Relaxed point defects in Cd5TeSe4 (R3m)

Each is one defect in a periodic cell, named by the atoms that it adds and removes. Nearby atoms may have rearranged, and its site needn't be the most stable one. Unless it was free, the lattice is the bulk crystal's, which may come from another functional.

Cd in place of one Te atom (Cd41Se32Te7, charge +2), relaxed in r2SCAN+rVV10:
80
Lattice="-8.7464 0 0 -4.3732 -7.5746 0 -4.3732 -2.5249 35.7026" pbc="T T T"
Te -8.747 -7.697 2.734
Cd -13.042 -7.508 2.717
Te -11.017 -3.726 2.733
Te -6.583 -3.802 2.774
Cd -10.67 -6.162 4.009
Cd -6.805 -6.236 4.081
Cd -8.792 -2.771 4.098
Cd -4.442 -2.575 4.115
Se -10.906 -6.29 6.562
Se -6.513 -6.311 6.61
Se -8.722 -2.473 6.621
Se -4.36 -2.517 6.663
Cd -8.694 -5.01 7.543
Cd -4.305 -5.021 7.56
Cd -6.499 -1.197 7.556
Cd -2.164 -1.237 7.563
Te -4.364 -5.071 10.295
Te -8.737 -5.044 10.277
Te -2.183 -1.263 10.297
Te -6.568 -1.244 10.29
Cd -8.73 -7.555 11.449
Cd -10.914 -3.779 11.449
Cd -6.526 -3.761 11.438
Cd -13.112 -7.569 11.488
Se -8.756 -7.583 14.03
Se -10.941 -3.799 14.03
Se -6.569 -3.797 14.022
Se -13.131 -7.587 14.062
Cd -10.92 -6.304 14.905
Cd -6.557 -6.301 14.903
Cd -8.736 -2.529 14.905
Cd -4.365 -2.519 14.894
Se -10.944 -6.323 17.513
Se -6.572 -6.321 17.512
Se -8.757 -2.539 17.513
Se -4.384 -2.535 17.503
Cd -15.3 -8.833 18.347
Cd -10.926 -8.834 18.347
Cd -13.114 -5.043 18.347
Cd -8.741 -5.047 18.354
Se -15.315 -8.845 20.977
Se -10.943 -8.846 20.979
Se -13.129 -5.058 20.979
Se -8.755 -5.058 20.983
Cd -13.112 -7.569 21.791
Cd -8.739 -7.569 21.786
Cd -10.926 -3.781 21.786
Cd -6.552 -3.781 21.792
Se -13.123 -7.58 24.446
Se -8.747 -7.574 24.439
Se -10.931 -3.791 24.439
Se -6.563 -3.792 24.446
Cd -10.919 -6.301 25.219
Cd -6.546 -6.301 25.231
Cd -8.732 -2.515 25.232
Cd -4.356 -2.512 25.209
Se -10.933 -6.314 27.897
Se -6.562 -6.317 27.913
Se -8.751 -2.526 27.914
Se -4.372 -2.525 27.886
Cd -10.912 -8.826 28.644
Cd -13.103 -5.032 28.641
Cd -15.3 -8.829 28.669
Cd -8.734 -5.039 28.658
Se -10.939 -8.852 31.349
Se -13.139 -5.048 31.347
Se -15.336 -8.857 31.378
Se -8.779 -5.07 31.37
Cd -13.118 -7.569 32.036
Cd -8.754 -7.574 32.118
Cd -10.942 -3.793 32.115
Cd -6.581 -3.793 32.066
Se -13.148 -7.6 34.751
Se -6.602 -3.819 34.799
Se -8.784 -7.557 34.87
Se -10.937 -3.84 34.863
Cd -4.387 -2.534 35.216
Cd -13.123 -10.067 35.566
Cd -11.007 -6.356 35.633
Cd -15.27 -6.333 35.57

Cd in place of one Te atom (Cd41Se32Te7, charge -2), relaxed in r2SCAN+rVV10:
80
Lattice="-8.7464 0 0 -4.3732 -7.5746 0 -4.3732 -2.5249 35.7026" pbc="T T T"
Cd -10.945 -3.997 0.11
Cd -4.352 -0.131 0.11
Cd -6.476 -3.876 0.259
Cd -8.75 -0.34 0.392
Cd -4.468 -5.761 2.359
Te -8.574 -7.703 2.939
Te -10.854 -3.968 2.941
Te -7.052 -3.397 2.961
Cd -8.444 -0.958 3.127
Cd -4.485 -2.759 3.878
Cd -6.498 -6.07 4.035
Cd -10.904 -6.592 4.08
Se -8.82 -2.343 6.147
Se -4.435 -2.541 6.558
Se -10.954 -6.276 6.699
Se -6.718 -6.263 6.662
Cd -8.819 -4.721 7.252
Cd -6.68 -1.297 7.314
Cd -2.16 -1.274 7.29
Cd -4.46 -5.046 7.378
Te -8.825 -4.942 10.128
Te -2.22 -1.253 10.143
Te -4.446 -5.035 10.238
Te -6.583 -1.25 10.177
Cd -8.746 -7.471 11.197
Cd -13.14 -7.571 11.308
Cd -10.994 -3.739 11.336
Cd -6.629 -3.747 11.34
Se -8.778 -7.533 13.87
Se -13.153 -7.564 13.959
Se -10.979 -3.757 13.974
Se -6.601 -3.766 13.981
Cd -10.938 -6.284 14.764
Cd -6.585 -6.289 14.78
Cd -8.77 -2.492 14.809
Cd -4.402 -2.447 14.766
Se -10.936 -6.312 17.418
Se -6.568 -6.313 17.433
Se -4.386 -2.511 17.42
Se -8.759 -2.525 17.458
Cd -15.304 -8.82 18.299
Cd -10.924 -8.816 18.291
Cd -13.102 -5.026 18.267
Cd -8.736 -5.042 18.295
Se -15.308 -8.856 20.943
Se -10.929 -8.853 20.934
Se -13.116 -5.062 20.915
Se -8.747 -5.071 20.941
Cd -13.1 -7.569 21.784
Cd -8.728 -7.579 21.813
Cd -10.918 -3.792 21.806
Cd -6.538 -3.791 21.789
Se -13.093 -7.625 24.423
Se -10.911 -3.844 24.447
Se -6.532 -3.84 24.43
Se -8.724 -7.632 24.453
Cd -10.895 -6.355 25.318
Cd -6.511 -6.351 25.299
Cd -8.701 -2.56 25.294
Cd -4.332 -2.57 25.323
Se -6.519 -6.392 27.931
Se -8.71 -2.603 27.926
Se -10.902 -6.404 27.951
Se -4.337 -2.61 27.958
Cd -15.245 -8.901 28.818
Cd -10.886 -8.915 28.838
Cd -13.066 -5.122 28.834
Cd -8.693 -5.117 28.797
Se -15.273 -8.917 31.446
Se -8.697 -5.136 31.416
Se -10.888 -8.944 31.464
Se -13.072 -5.155 31.46
Cd -13.058 -7.668 32.35
Cd -8.69 -7.622 32.342
Cd -10.856 -3.859 32.313
Cd -6.496 -3.879 32.347
Se -10.907 -3.919 34.916
Se -8.782 -7.835 34.97
Se -13.071 -7.704 34.972
Se -6.579 -4 34.958

Cd in place of one Te atom (Cd41Se32Te7, charge -1, atomic moments summing to 0.5 μB), loosely relaxed in r2SCAN+rVV10:
80
Lattice="-8.7464 0 0 -4.3732 -7.5746 0 -4.3732 -2.5249 35.7026" pbc="T T T"
Cd -10.919 -3.952 0.118
Cd -4.349 -0.111 0.087
Cd -6.499 -3.845 0.263
Cd -8.739 -0.261 0.266
Cd -4.453 -5.766 2.383
Te -8.551 -7.751 2.913
Te -10.886 -3.915 2.946
Te -7.05 -3.425 2.979
Cd -8.382 -0.964 2.951
Cd -6.498 -6.105 4.048
Cd -4.518 -2.765 3.972
Cd -10.774 -6.516 4.052
Se -8.816 -2.376 6.163
Se -4.435 -2.536 6.614
Se -10.961 -6.303 6.663
Se -6.708 -6.275 6.664
Cd -8.818 -4.75 7.269
Cd -2.135 -1.279 7.318
Cd -4.448 -5.056 7.391
Cd -6.703 -1.31 7.352
Te -8.835 -4.945 10.133
Te -4.452 -5.052 10.244
Te -2.225 -1.264 10.166
Te -6.584 -1.247 10.201
Cd -8.744 -7.47 11.211
Cd -13.147 -7.583 11.327
Cd -11.008 -3.753 11.343
Cd -6.631 -3.753 11.335
Se -8.777 -7.539 13.888
Se -13.155 -7.566 13.98
Se -10.976 -3.766 13.984
Se -6.601 -3.769 13.983
Cd -10.937 -6.29 14.777
Cd -6.585 -6.288 14.789
Cd -8.77 -2.496 14.813
Cd -4.399 -2.457 14.768
Se -10.937 -6.316 17.438
Se -6.569 -6.316 17.449
Se -4.384 -2.518 17.431
Se -8.758 -2.528 17.47
Cd -15.303 -8.824 18.3
Cd -10.92 -8.823 18.296
Cd -13.104 -5.031 18.279
Cd -8.736 -5.042 18.3
Se -15.309 -8.857 20.948
Se -10.931 -8.856 20.944
Se -13.118 -5.066 20.931
Se -8.747 -5.07 20.95
Cd -13.102 -7.574 21.79
Cd -8.729 -7.578 21.806
Cd -10.917 -3.792 21.804
Cd -6.539 -3.791 21.798
Se -13.098 -7.627 24.43
Se -8.726 -7.628 24.446
Se -10.915 -3.84 24.444
Se -6.539 -3.838 24.44
Cd -10.896 -6.351 25.304
Cd -6.516 -6.35 25.298
Cd -8.708 -2.559 25.302
Cd -4.335 -2.562 25.312
Se -10.905 -6.4 27.937
Se -6.524 -6.395 27.929
Se -8.722 -2.604 27.935
Se -4.344 -2.605 27.947
Cd -15.258 -8.899 28.824
Cd -10.891 -8.907 28.819
Cd -13.069 -5.119 28.813
Cd -8.694 -5.12 28.794
Se -10.911 -8.952 31.449
Se -13.078 -5.158 31.44
Se -8.705 -5.161 31.414
Se -15.284 -8.92 31.452
Cd -13.068 -7.66 32.344
Cd -8.72 -7.652 32.327
Cd -10.862 -3.871 32.286
Cd -6.504 -3.892 32.317
Se -6.57 -3.969 34.93
Se -10.896 -3.906 34.891
Se -8.78 -7.768 34.979
Se -13.073 -7.685 34.969
